Relaxed structures from a DFT study of a Si vacancy near the interface of Si3N4 on Si(001)

They can include metastable forms and reference structures, such as a clean host or a free molecule. Learned potentials proposed many of the starting structures, and made any amorphous part.

A periodic cell (H36N144Si325, charge +2), relaxed in HSE06:
505
Lattice="11.5491 11.5491 0 -11.5491 11.5491 0 0.5542 0.4135 28.1478" pbc="T T T"
Si -4.993 8.939 0.023
Si 6.558 8.941 0.02
N -4.672 15.075 0.039
N 6.874 15.077 0.043
N -0.128 5.002 0.124
N -4.998 10.627 0.124
N 6.554 10.628 0.127
N -0.129 16.554 0.118
H 0.071 5.989 0.231
H 0.087 17.535 0.245
N -7.502 15.491 0.47
N 4.047 15.493 0.472
N -7.394 11.768 0.577
N 4.157 11.769 0.577
Si -1.838 12.001 0.798
Si 9.712 11.995 0.808
Si -1.624 4.547 0.981
Si -1.835 8.476 0.96
Si -1.621 16.097 0.978
Si -1.832 20.021 0.96
Si 2.494 3.454 1.139
Si 2.493 15.007 1.145
Si -9 11.512 1.236
Si 2.55 11.518 1.235
Si -5.901 15.343 1.208
Si 5.647 15.348 1.216
Si 2.821 7.718 1.343
Si -5.907 11.401 1.408
Si 5.644 11.405 1.41
Si 2.823 19.266 1.352
Si 5.215 7.831 1.547
Si -6.332 7.83 1.556
Si -1.587 2.366 2.228
Si -1.576 13.912 2.218
Si 2.125 5.65 2.333
Si -1.78 6.389 2.372
Si 2.131 17.201 2.352
Si -1.767 17.937 2.372
Si -5.659 5.804 2.514
Si -1.918 10.204 2.489
Si 9.636 10.194 2.496
Si -5.655 17.353 2.498
Si -9.38 9.635 2.587
Si 2.167 9.634 2.58
Si -5.555 13.457 2.57
Si 5.992 13.459 2.576
Si -9.274 13.351 2.705
Si 2.276 13.35 2.707
Si -5.832 9.674 2.935
Si 5.714 9.67 2.933
Si 0.188 6.051 3.691
Si -3.511 13.692 3.718
Si 8.032 13.701 3.732
Si 0.189 17.601 3.706
Si 0.212 2.141 3.791
Si -3.671 6.048 3.777
Si 0.103 9.888 3.764
Si 0.209 13.691 3.789
Si -3.67 17.595 3.763
Si 0.106 21.433 3.776
Si 3.969 5.766 3.865
Si 3.972 17.316 3.892
Si 7.817 9.848 3.96
Si -3.725 9.851 3.959
Si -7.396 13.467 4.055
Si 4.151 13.472 4.061
Si -7.705 9.734 4.228
Si 3.84 9.734 4.224
Si -3.627 4.073 5.12
Si 0.161 4.119 5.105
Si 0.148 7.919 5.126
Si -3.587 15.625 5.096
Si 0.193 15.652 5.111
Si 0.177 19.474 5.146
Si 0.17 0.226 5.206
Si -3.702 7.887 5.244
Si 7.871 7.869 5.241
Si -3.656 11.819 5.237
Si 0.169 11.768 5.201
Si 7.891 11.811 5.24
Si 3.943 7.68 5.297
Si -7.495 15.48 5.278
Si 4.05 15.471 5.304
Si 3.953 19.245 5.32
Si -7.54 11.669 5.503
Si 4.007 11.665 5.503
Si -1.727 4.047 6.523
Si -5.522 15.529 6.538
Si -1.711 15.593 6.519
Si 2.08 3.982 6.556
Si -5.621 7.84 6.607
Si -1.742 7.867 6.554
Si 2.029 7.871 6.603
Si 5.904 7.871 6.593
Si -1.737 11.725 6.604
Si 9.81 11.726 6.607
Si 2.07 15.573 6.57
Si 6.018 15.573 6.569
Si -1.732 19.414 6.56
Si 2.028 19.397 6.62
Si -5.539 11.734 6.697
Si 2.018 11.745 6.698
Si 6.007 11.727 6.698
Si -9.528 11.751 6.699
Si 1.797 5.917 7.825
Si -5.301 17.476 7.799
Si -1.742 2.144 7.926
Si -1.752 5.949 7.916
Si -1.731 13.692 7.924
Si -1.707 17.492 7.916
Si 2.04 2.149 8.011
Si -5.581 5.929 7.959
Si -9.477 9.77 7.983
Si -5.579 9.758 7.984
Si -1.748 9.769 7.959
Si 2.064 9.761 7.996
Si 5.973 9.751 8.001
Si -5.569 13.695 8.002
Si 2.043 13.694 7.994
Si 5.973 13.687 7.99
Si 2.061 17.479 7.958
Si -1.736 21.318 7.96
Si -3.666 5.949 9.328
Si 4.015 9.629 9.317
Si -3.668 9.74 9.346
Si 7.894 9.738 9.348
Si -7.529 9.823 9.312
Si -3.631 13.697 9.323
Si 4.007 13.657 9.303
Si 7.905 13.697 9.323
Si -7.538 13.863 9.301
Si 4.012 17.505 9.297
Si 0.129 2.147 9.357
Si 0.119 5.93 9.405
Si 0.158 9.744 9.36
Si 0.141 13.696 9.354
Si -3.608 17.495 9.373
Si 0.175 17.479 9.353
Si 0.173 21.295 9.358
Si -3.658 11.733 10.609
Si 0.165 11.723 10.632
Si 4.015 11.652 10.598
Si 7.892 11.732 10.608
Si 11.716 11.724 10.633
Si -7.532 11.823 10.59
Si -3.673 4.062 10.722
Si 3.999 4.336 10.659
Si 4.009 7.634 10.72
Si -3.683 7.823 10.748
Si -3.657 15.596 10.737
Si 0.172 15.604 10.748
Si 3.999 15.598 10.68
Si 4.015 19.418 10.697
Si 0.154 4.041 10.767
Si 0.163 7.835 10.773
Si 7.885 7.834 10.763
Si 0.183 19.369 10.753
Si -5.605 11.792 11.918
Si 5.947 11.754 11.918
Si -1.752 11.672 11.971
Si 2.105 11.736 11.955
Si 9.798 11.671 11.971
Si -9.44 11.774 11.952
Si 5.909 15.63 12.046
Si -5.639 15.695 12.034
Si -1.767 4.072 12.109
Si 2.117 4.139 12.088
Si -5.638 7.834 12.103
Si -1.769 7.785 12.126
Si 2.112 7.777 12.133
Si 5.922 7.772 12.107
Si -1.738 15.622 12.106
Si 2.116 15.623 12.1
Si -1.739 19.333 12.124
Si 2.125 19.385 12.123
Si 2.165 2.127 13.332
Si 2.086 9.84 13.319
Si -5.578 9.881 13.272
Si 5.963 9.852 13.263
Si -1.74 13.607 13.271
Si 9.803 13.606 13.272
Si -5.687 13.701 13.292
Si 5.877 13.666 13.309
Si 2.081 21.416 13.324
Si -1.758 9.764 13.361
Si 9.798 9.762 13.361
Si 2.151 13.643 13.35
Si -1.755 5.918 13.607
Si 2.12 5.928 13.648
Si 5.899 5.909 13.608
Si -1.741 17.467 13.606
Si 2.144 17.48 13.601
Si 5.876 17.462 13.561
Si -3.704 13.595 14.512
Si 7.848 13.565 14.527
Si 0.187 2.046 14.577
Si -7.502 10.027 14.571
Si 4.047 10.008 14.571
Si 0.184 13.569 14.592
Si -3.694 9.749 14.677
Si 7.858 9.721 14.671
Si 0.161 9.763 14.707
Si 0.166 21.336 14.71
Si 4.026 13.737 14.791
Si -7.524 13.762 14.789
Si -3.747 5.846 14.926
Si -3.717 17.394 14.949
Si 0.191 5.925 15.014
Si 0.221 17.474 14.989
Si 4.024 5.922 15.138
Si 4.024 17.472 15.115
Si -3.71 11.739 15.908
Si 7.841 11.714 15.914
Si -7.434 8.222 15.969
Si 4.116 8.219 15.983
Si 0.1 11.72 16.01
Si 11.654 11.74 16.004
Si 0.167 3.788 16.105
Si -3.781 7.875 16.145
Si -7.536 11.839 16.118
Si 4.014 11.822 16.123
Si -3.68 15.286 16.088
Si 0.178 15.337 16.096
Si 7.859 15.285 16.078
Si 7.779 7.87 16.16
Si 0.294 19.534 16.242
Si 0.282 7.983 16.256
Si -7.552 15.358 16.587
Si 3.997 15.353 16.575
H -1.941 9.814 17.114
H 9.626 9.814 17.111
Si -1.756 3.146 17.281
Si -1.813 8.326 17.307
Si -1.863 12.227 17.266
Si 9.688 12.224 17.265
Si -1.743 14.696 17.281
Si -1.797 19.875 17.307
Si 2.352 8.682 17.401
Si -5.521 11.712 17.383
Si 6.03 11.7 17.389
Si -9.555 11.794 17.394
Si 1.992 11.785 17.396
Si 2.357 20.235 17.394
Si -5.648 8.535 17.459
Si 5.906 8.529 17.469
Si 6.169 14.761 17.65
Si 1.812 3.31 17.736
Si -5.377 14.764 17.654
Si 1.816 14.856 17.733
N -5.466 10.14 18.158
N 6.087 10.132 18.172
N -9.436 10.253 18.247
N 2.111 10.247 18.253
N 1.633 1.644 18.472
N 2.768 7.432 18.544
N -5.268 13.103 18.456
N 6.28 13.099 18.454
N 1.633 13.189 18.469
N 2.773 18.985 18.538
N -5.902 7.384 18.732
N 5.646 7.375 18.737
H -5.163 6.695 18.822
H 6.377 6.674 18.815
N -1.74 3.987 18.867
N 1.34 4.524 18.939
H 0.037 7.191 18.881
H -4.739 10.102 18.88
H 6.819 10.096 18.889
N -1.736 15.537 18.867
N -4.894 15.883 18.944
N 6.654 15.879 18.941
N 1.343 16.07 18.938
H 0.043 18.746 18.878
N 4.02 5.096 19.431
Si 4.173 6.83 19.41
N -0.409 9.885 19.424
Si -1.611 11.15 19.387
Si 9.944 11.15 19.387
N 4.022 16.647 19.428
Si 4.177 18.382 19.405
N -0.403 21.436 19.426
Si 1.355 7.332 19.536
Si 1.361 18.886 19.531
Si -1.719 8.716 19.617
Si -1.712 20.265 19.617
Si -3.318 4.064 19.669
Si -3.315 15.614 19.669
Si -0.215 4.241 19.756
Si 1.25 10.149 19.788
Si -0.211 15.79 19.756
Si 1.257 21.702 19.784
Si 0.795 1.367 20.041
Si 0.795 12.914 20.039
N -2.783 10.077 20.12
N 8.771 10.077 20.118
N -0.865 12.42 20.195
N 10.685 12.421 20.198
Si -5.127 13.245 20.22
Si 6.421 13.244 20.217
Si -6.174 15.852 20.19
Si 5.375 15.851 20.187
Si 2.474 4.894 20.264
Si 2.477 16.446 20.26
H -1.484 13.196 20.4
H 10.065 13.195 20.403
N 1.635 8.73 20.544
N 1.644 20.283 20.54
N -3.717 14.175 20.612
N 7.831 14.173 20.612
N 0.516 2.923 20.655
N -6.437 14.258 20.704
N 5.111 14.256 20.701
N 0.515 14.47 20.654
N 1.744 6.332 20.814
N -9.943 11.538 20.799
N 1.603 11.536 20.8
N 1.747 17.884 20.809
H -7.54 10.246 20.886
H 4.009 10.246 20.885
N -2.242 7.764 20.987
H -5.41 8.671 21.049
H 6.143 8.673 21.045
N -2.238 19.313 20.985
N -3.148 5.049 21.08
N -3.145 16.599 21.08
N 4.154 7.169 21.18
N 4.158 18.718 21.178
N -0.595 5.059 21.264
N -0.592 16.608 21.265
Si 2.577 7.721 21.528
N -5.547 12.121 21.508
N 6.002 12.121 21.507
Si 2.582 19.272 21.525
H -5.02 5.787 21.599
Si -3.186 9.222 21.599
Si 8.366 9.222 21.597
H -5.021 17.341 21.6
Si -1.946 6.15 21.682
N -4.911 9.236 21.732
N 6.641 9.237 21.729
N -5.763 16.658 21.661
N 5.786 16.655 21.659
Si -1.943 17.7 21.682
N 3.099 4.378 21.81
N 3.098 15.927 21.807
N -7.547 10.407 21.892
N 4.002 10.406 21.891
Si -0.293 3.483 22.041
Si -0.292 15.03 22.04
Si -3.233 15.14 21.99
Si 8.314 15.139 21.989
Si 4.288 5.703 22.208
Si -8.886 11.48 22.227
Si 2.662 11.479 22.227
Si -6.656 13.347 22.16
Si 4.894 13.346 22.158
Si 4.289 17.252 22.206
Si -5.835 10.583 22.293
Si 5.714 10.582 22.292
N -1.756 2.766 22.372
N -8.37 13.129 22.361
N 3.179 13.129 22.359
N -1.756 14.315 22.372
H 0.054 8.74 22.478
H 0.055 20.289 22.477
Si 2.512 3.111 22.833
H -0.523 11.573 22.811
H 11.027 11.572 22.811
Si 2.513 14.66 22.83
N -0.236 7.956 23.048
N -0.234 19.505 23.046
N 2.414 8.08 23.114
N 2.415 19.629 23.111
N 0.829 3.049 23.215
N -2.569 9.543 23.229
N 8.981 9.543 23.228
N 0.831 14.597 23.214
N -2.263 6.42 23.414
N -2.262 17.97 23.414
N -3.537 15.358 23.7
N 8.011 15.357 23.7
Si -1.726 8.084 23.823
N -9.453 10.846 23.799
N 2.096 10.846 23.799
N -0.656 11.533 23.818
N 10.894 11.532 23.819
N -6.103 13.578 23.82
N 5.447 13.577 23.819
Si -1.724 19.634 23.822
N 4.225 5.943 23.915
Si 1.112 7.427 23.937
N -3.318 12.494 23.87
N 8.231 12.494 23.869
Si -2.43 13.961 23.899
Si 9.118 13.961 23.899
N 4.226 17.492 23.913
Si 1.114 18.976 23.934
N -5.484 10.821 24.005
N 6.066 10.82 24.004
N 1.371 5.788 24.107
N 1.372 17.337 24.105
Si -2.315 11.08 24.183
Si 9.235 11.08 24.183
H 4.427 7.928 24.254
Si 2.667 9.257 24.307
H 4.429 19.477 24.251
Si 2.668 20.806 24.306
N 3.085 3.522 24.377
Si -4.954 12.429 24.448
Si 6.596 12.428 24.448
N 3.086 15.071 24.374
Si -3.151 5.324 24.475
H 0.611 5.274 24.539
H 0.612 16.823 24.538
Si -3.149 16.874 24.474
Si 2.837 5.196 24.75
N -7.25 8.833 24.692
N 4.298 8.834 24.694
Si 2.839 16.745 24.748
Si 0.449 2.75 24.839
Si 0.804 11.546 24.772
Si 0.451 14.299 24.838
Si 0.804 23.094 24.773
N -4.502 6.288 24.893
N -4.502 17.837 24.894
Si 5.497 5.635 25.018
Si 5.496 17.184 25.018
N -1.258 2.523 25.066
N -1.257 14.073 25.065
Si -7.08 14.336 25.069
Si 4.47 14.336 25.068
N 1.405 8.444 25.32
Si -5.987 9.771 25.285
Si 5.562 9.771 25.285
N 1.406 19.993 25.317
N 1.299 1.487 25.537
N -1.448 8.401 25.549
N 1.301 13.037 25.536
N -1.447 19.95 25.548
N -6.314 15.684 25.791
N 5.236 15.683 25.791
N 0.406 4.084 25.911
N -2.739 10.833 25.859
N 8.811 10.833 25.86
N 0.408 15.633 25.91
N -2.428 4.89 26.012
N -2.425 16.44 26.011
N 0.344 10.721 26.146
N 0.345 22.269 26.147
Si -1.236 3.727 26.248
N -4.969 12.551 26.193
N 6.583 12.55 26.194
Si -1.234 15.277 26.247
Si 0.115 20.593 26.25
N -4.563 8.832 26.286
N 6.989 8.832 26.287
Si 0.112 9.046 26.25
N -7.618 13.27 26.317
N 3.932 13.27 26.317
Si -4.777 7.065 26.444
Si 6.774 7.064 26.445
Si -2.726 9.222 26.351
Si 8.826 9.221 26.351
N 2.82 5.33 26.494
N -6.786 10.568 26.533
N 4.767 10.569 26.535
N 2.821 16.879 26.492
N 5.197 6.512 26.568
N 5.196 18.061 26.567
Si -9.235 13.26 26.94
Si 2.315 13.262 26.941
H -7.517 10.034 26.978
H 4.029 10.039 26.974
Si -3.548 11.929 27.034
Si 8.004 11.929 27.036
Si -6.505 12.173 27.001
Si 5.046 12.175 27.002
Si 4.446 5.056 27.069
Si 4.447 16.605 27.07
Si 1.427 4.564 27.166
Si 1.429 16.114 27.166
H -1.304 3.247 27.631
H -1.301 14.797 27.631
Si -2.963 5.082 27.677
N -3.762 6.579 27.7
Si -2.96 16.631 27.676
N -3.762 18.127 27.702
Si 0.45 11.075 27.821
Si 0.451 22.619 27.824
N 2.072 3.174 27.945
N -2.521 12.865 27.915
N 9.034 12.86 27.919
N 2.074 14.724 27.946
N 0.05 9.256 28.022
N -9.516 11.883 28.003
N 2.035 11.883 28.002
N 0.052 20.801 28.021
H -3.162 7.311 28.066
H 2.991 8.314 28.063
N -2.708 8.993 28.061
N 8.843 8.993 28.061
H -3.779 14.522 28.128
H 7.763 14.524 28.132
H -3.16 18.859 28.066
H 2.992 19.864 28.073
